Relaxed structures from a DFT study of ScCpCl adsorbed on Al/Sc-terminated Al3Sc(111)

They can include metastable forms and reference structures, such as a clean host or a free molecule. Learned potentials proposed many of the starting structures, and made any amorphous part.

A slab (Al48C5ClH5Sc17), relaxed in rev-vdW-DF2 with the first 32 atoms held:
76
Lattice="11.5808 0 0 -5.7904 10.0292 0 0 0 25" pbc="T T F"
Sc 0 0 6
Al 2.895 0 6
Sc 5.79 0 6
Al 8.686 0 6
Al -1.448 2.507 6
Al 1.448 2.507 6
Al 4.343 2.507 6
Al 7.238 2.507 6
Sc -2.895 5.015 6
Al 0 5.015 6
Sc 2.895 5.015 6
Al 5.79 5.015 6
Al -4.343 7.522 6
Al -1.448 7.522 6
Al 1.448 7.522 6
Al 4.343 7.522 6
Al 1.448 0.836 8.364
Al 4.343 0.836 8.364
Al 7.238 0.836 8.364
Al 10.133 0.836 8.364
Sc 0 3.343 8.364
Al 2.895 3.343 8.364
Sc 5.79 3.343 8.364
Al 8.686 3.343 8.364
Al -1.448 5.85 8.364
Al 1.448 5.85 8.364
Al 4.343 5.85 8.364
Al 7.238 5.85 8.364
Sc -2.895 8.358 8.364
Al 0 8.358 8.364
Sc 2.895 8.358 8.364
Al 5.79 8.358 8.364
Sc 2.888 1.684 10.694
Sc 8.684 1.674 10.713
Sc 0 6.681 10.707
Sc 5.785 6.688 10.725
Al -4.335 9.18 10.746
Al -0.012 1.706 10.772
Al 5.796 1.681 10.804
Al -1.431 4.159 10.763
Al 1.413 4.163 10.768
Al 4.369 4.168 10.765
Al 7.203 4.154 10.777
Al -2.904 6.717 10.762
Al 2.893 6.727 10.774
Al -1.452 9.191 10.762
Al 1.451 9.199 10.805
Al 4.303 9.181 10.786
Al 2.835 0.039 13.033
Sc 2.89 5.016 13.059
Sc 8.681 5.009 13.075
Al -1.444 7.45 13.102
Sc -5.781 10.018 13.094
Al 4.348 2.568 13.17
Al -0.008 4.973 13.236
Al 5.787 4.98 13.24
Al 1.496 7.512 13.179
Al 7.228 7.511 13.2
Al -1.436 2.514 13.261
Al 1.428 2.527 13.251
Al 7.225 2.51 13.253
Al 4.318 7.534 13.252
Sc -0.068 9.994 13.318
Al 2.89 10.011 13.253
Sc -2.664 8.647 15.45
Cl -0.492 9.819 15.829
H 6.397 6.856 16.21
H 5.944 9.516 16.225
C 7.03 7.608 16.675
C -4.783 9.01 16.675
C -3.363 7.364 17.414
C -3.743 9.627 17.421
H 2.163 0.667 17.592
H -2.916 6.387 17.596
C -2.87 8.611 17.884
H -1.969 8.763 18.474

A slab (Al48C5ClH5Sc17), relaxed in rev-vdW-DF2 with the first 32 atoms held:
76
Lattice="11.5808 0 0 -5.7904 10.0292 0 0 0 25" pbc="T T F"
Sc 0 0 6
Al 2.895 0 6
Sc 5.79 0 6
Al 8.686 0 6
Al -1.448 2.507 6
Al 1.448 2.507 6
Al 4.343 2.507 6
Al 7.238 2.507 6
Sc -2.895 5.015 6
Al 0 5.015 6
Sc 2.895 5.015 6
Al 5.79 5.015 6
Al -4.343 7.522 6
Al -1.448 7.522 6
Al 1.448 7.522 6
Al 4.343 7.522 6
Al 1.448 0.836 8.364
Al 4.343 0.836 8.364
Al 7.238 0.836 8.364
Al 10.133 0.836 8.364
Sc 0 3.343 8.364
Al 2.895 3.343 8.364
Sc 5.79 3.343 8.364
Al 8.686 3.343 8.364
Al -1.448 5.85 8.364
Al 1.448 5.85 8.364
Al 4.343 5.85 8.364
Al 7.238 5.85 8.364
Sc -2.895 8.358 8.364
Al 0 8.358 8.364
Sc 2.895 8.358 8.364
Al 5.79 8.358 8.364
Sc 2.889 1.674 10.725
Sc 8.686 1.666 10.706
Al 4.351 4.165 10.747
Sc -0.001 6.689 10.713
Sc 5.784 6.699 10.695
Al -0.002 1.712 10.773
Al 5.781 1.702 10.761
Al -1.444 4.185 10.805
Al 1.407 4.167 10.784
Al 7.233 4.177 10.762
Al -2.89 6.696 10.804
Al 2.884 6.721 10.771
Al -4.316 9.184 10.765
Al -1.483 9.17 10.777
Al 1.464 9.174 10.763
Al 4.308 9.178 10.768
Al 5.729 5.054 13.036
Sc 11.575 0.002 13.059
Al 7.243 2.435 13.099
Sc 2.902 5.006 13.091
Sc -0.005 10.026 13.076
Al -1.4 2.499 13.179
Al 1.421 2.522 13.249
Al 4.332 2.498 13.201
Al -4.338 7.585 13.17
Al -2.899 9.996 13.242
Al 2.887 9.989 13.236
Al -0.007 4.998 13.252
Sc 8.617 4.98 13.317
Al -1.461 7.526 13.253
Al 1.458 7.53 13.26
Al 4.323 7.543 13.251
Sc 6.03 3.622 15.45
Cl 8.194 4.807 15.828
H 3.349 2.037 16.141
H 3.192 4.724 16.369
C 4.07 2.679 16.641
C 3.989 4.093 16.76
C 5.24 2.25 17.322
H 5.583 1.221 17.412
C 5.104 4.533 17.523
H 5.337 5.566 17.776
C 5.874 3.396 17.876
H 6.798 3.405 18.448

A slab (Al48C5ClH5Sc17), relaxed in rev-vdW-DF2 with the first 32 atoms held:
76
Lattice="11.5808 0 0 -5.7904 10.0292 0 0 0 25" pbc="T T F"
Sc 0 0 6
Al 2.895 0 6
Sc 5.79 0 6
Al 8.686 0 6
Al -1.448 2.507 6
Al 1.448 2.507 6
Al 4.343 2.507 6
Al 7.238 2.507 6
Sc -2.895 5.015 6
Al 0 5.015 6
Sc 2.895 5.015 6
Al 5.79 5.015 6
Al -4.343 7.522 6
Al -1.448 7.522 6
Al 1.448 7.522 6
Al 4.343 7.522 6
Al 1.448 0.836 8.364
Al 4.343 0.836 8.364
Al 7.238 0.836 8.364
Al 10.133 0.836 8.364
Sc 0 3.343 8.364
Al 2.895 3.343 8.364
Sc 5.79 3.343 8.364
Al 8.686 3.343 8.364
Al -1.448 5.85 8.364
Al 1.448 5.85 8.364
Al 4.343 5.85 8.364
Al 7.238 5.85 8.364
Sc -2.895 8.358 8.364
Al 0 8.358 8.364
Sc 2.895 8.358 8.364
Al 5.79 8.358 8.364
Sc 2.89 1.674 10.726
Sc 8.69 1.663 10.697
Sc -0.002 6.69 10.713
Sc 5.784 6.694 10.704
Al 0 1.711 10.772
Al 5.782 1.696 10.752
Al -1.444 4.184 10.802
Al 1.406 4.167 10.781
Al 4.356 4.162 10.757
Al 7.233 4.177 10.762
Al -2.891 6.696 10.806
Al 2.884 6.72 10.77
Al -4.316 9.182 10.766
Al -1.483 9.171 10.779
Al 1.464 9.173 10.763
Al 4.31 9.175 10.767
Sc 5.787 0.005 13.078
Sc 11.576 0.001 13.059
Al 7.255 2.431 13.066
Sc 2.892 5.01 13.084
Al 5.725 5.044 13.073
Al -1.401 2.495 13.176
Al 4.33 2.506 13.203
Al -0.012 4.998 13.245
Al -4.334 7.583 13.173
Al -2.898 9.999 13.239
Al 2.892 9.989 13.232
Al 1.419 2.523 13.252
Sc 8.618 4.98 13.316
Al -1.459 7.53 13.257
Al 1.454 7.538 13.259
Al 4.32 7.539 13.255
Sc 6.12 3.484 15.454
Cl 8.217 4.783 15.828
H 3.38 1.993 16.125
H 5.628 0.589 16.631
C 4.259 2.362 16.648
C 5.441 1.622 16.92
C 4.415 3.655 17.212
H 3.682 4.46 17.175
C 6.32 2.455 17.662
C 5.685 3.71 17.846
H 7.315 2.187 18.011
H 6.109 4.569 18.362

A slab (Al48C5ClH5Sc17), relaxed in rev-vdW-DF2 with the first 32 atoms held:
76
Lattice="11.5808 0 0 -5.7904 10.0292 0 0 0 25" pbc="T T F"
Sc 0 0 6
Al 2.895 0 6
Sc 5.79 0 6
Al 8.686 0 6
Al -1.448 2.507 6
Al 1.448 2.507 6
Al 4.343 2.507 6
Al 7.238 2.507 6
Sc -2.895 5.015 6
Al 0 5.015 6
Sc 2.895 5.015 6
Al 5.79 5.015 6
Al -4.343 7.522 6
Al -1.448 7.522 6
Al 1.448 7.522 6
Al 4.343 7.522 6
Al 1.448 0.836 8.364
Al 4.343 0.836 8.364
Al 7.238 0.836 8.364
Al 10.133 0.836 8.364
Sc 0 3.343 8.364
Al 2.895 3.343 8.364
Sc 5.79 3.343 8.364
Al 8.686 3.343 8.364
Al -1.448 5.85 8.364
Al 1.448 5.85 8.364
Al 4.343 5.85 8.364
Al 7.238 5.85 8.364
Sc -2.895 8.358 8.364
Al 0 8.358 8.364
Sc 2.895 8.358 8.364
Al 5.79 8.358 8.364
Sc 2.901 1.674 10.706
Sc 8.672 1.671 10.697
Al -1.431 4.178 10.748
Sc -0.005 6.69 10.725
Sc 5.787 6.686 10.713
Al -0.001 1.677 10.762
Al 5.787 1.709 10.768
Al 1.417 4.171 10.76
Al 4.368 4.175 10.762
Al 7.202 4.171 10.771
Al -2.904 6.727 10.785
Al 2.898 6.728 10.777
Al -4.346 9.188 10.804
Al -1.484 9.175 10.773
Al 1.469 9.176 10.764
Al 4.336 9.184 10.804
Al 10.07 2.542 13.04
Sc 5.786 0.004 13.059
Al 1.514 2.538 13.098
Sc -2.885 5.014 13.091
Sc 2.896 5.02 13.075
Al 4.374 2.534 13.235
Al 0.002 5.027 13.202
Al 1.475 7.542 13.239
Al -2.863 9.992 13.179
Al 2.844 9.993 13.169
Sc -0.004 0.076 13.316
Al 7.211 2.515 13.252
Al 5.788 5.001 13.26
Al -4.331 7.536 13.251
Al -1.472 7.536 13.254
Al 4.332 7.531 13.253
Sc -0.106 2.99 15.453
Cl -0.07 0.522 15.827
H 0.2 6.074 16.188
H -2.312 5.101 16.349
C -0.096 5.146 16.674
C -1.417 4.63 16.756
C 0.765 4.252 17.364
C -1.371 3.424 17.504
H 1.842 4.367 17.48
H 9.362 2.779 17.73
C -0.025 3.193 17.887
H 0.339 2.342 18.457

A slab (Al48C5ClH5Sc17), relaxed in rev-vdW-DF2 with the first 32 atoms held:
76
Lattice="11.5808 0 0 -5.7904 10.0292 0 0 0 25" pbc="T T F"
Sc 0 0 6
Al 2.895 0 6
Sc 5.79 0 6
Al 8.686 0 6
Al -1.448 2.507 6
Al 1.448 2.507 6
Al 4.343 2.507 6
Al 7.238 2.507 6
Sc -2.895 5.015 6
Al 0 5.015 6
Sc 2.895 5.015 6
Al 5.79 5.015 6
Al -4.343 7.522 6
Al -1.448 7.522 6
Al 1.448 7.522 6
Al 4.343 7.522 6
Al 1.448 0.836 8.364
Al 4.343 0.836 8.364
Al 7.238 0.836 8.364
Al 10.133 0.836 8.364
Sc 0 3.343 8.364
Al 2.895 3.343 8.364
Sc 5.79 3.343 8.364
Al 8.686 3.343 8.364
Al -1.448 5.85 8.364
Al 1.448 5.85 8.364
Al 4.343 5.85 8.364
Al 7.238 5.85 8.364
Sc -2.895 8.358 8.364
Al 0 8.358 8.364
Sc 2.895 8.358 8.364
Al 5.79 8.358 8.364
Sc 2.891 1.676 10.725
Sc 8.683 1.671 10.713
Sc 0.005 6.689 10.706
Sc 5.776 6.686 10.695
Al -4.327 9.193 10.747
Al -0.009 1.712 10.786
Al 5.794 1.714 10.777
Al -1.45 4.173 10.805
Al 1.412 4.16 10.773
Al 4.365 4.161 10.765
Al 7.232 4.169 10.804
Al -2.896 6.691 10.762
Al 2.891 6.724 10.768
Al -1.478 9.186 10.761
Al 1.473 9.189 10.762
Al 4.307 9.186 10.771
Al 7.174 7.555 13.034
Sc 5.793 0.006 13.075
Sc 2.891 5.019 13.059
Al -1.382 7.554 13.101
Sc -5.777 10.027 13.093
Al 2.899 0.014 13.2
Al 4.37 2.527 13.24
Al 0.033 4.977 13.179
Al 5.74 4.979 13.17
Al 1.479 7.549 13.236
Al -1.435 2.521 13.253
Al 1.425 2.522 13.252
Al 7.228 2.517 13.253
Sc -2.898 5.091 13.317
Al 4.316 7.529 13.251
Al 2.895 10.016 13.26
Sc -3.023 8.01 15.45
Cl -2.96 5.543 15.828
H 0.553 0.136 16.245
H 3.089 1.055 16.212
C 2.752 0.133 16.678
C -4.372 9.672 16.689
C -4.39 8.462 17.433
C -2.234 9.248 17.409
H 6.32 7.834 17.61
H -1.163 9.34 17.582
C -3.071 8.203 17.885
H -2.755 7.343 18.47
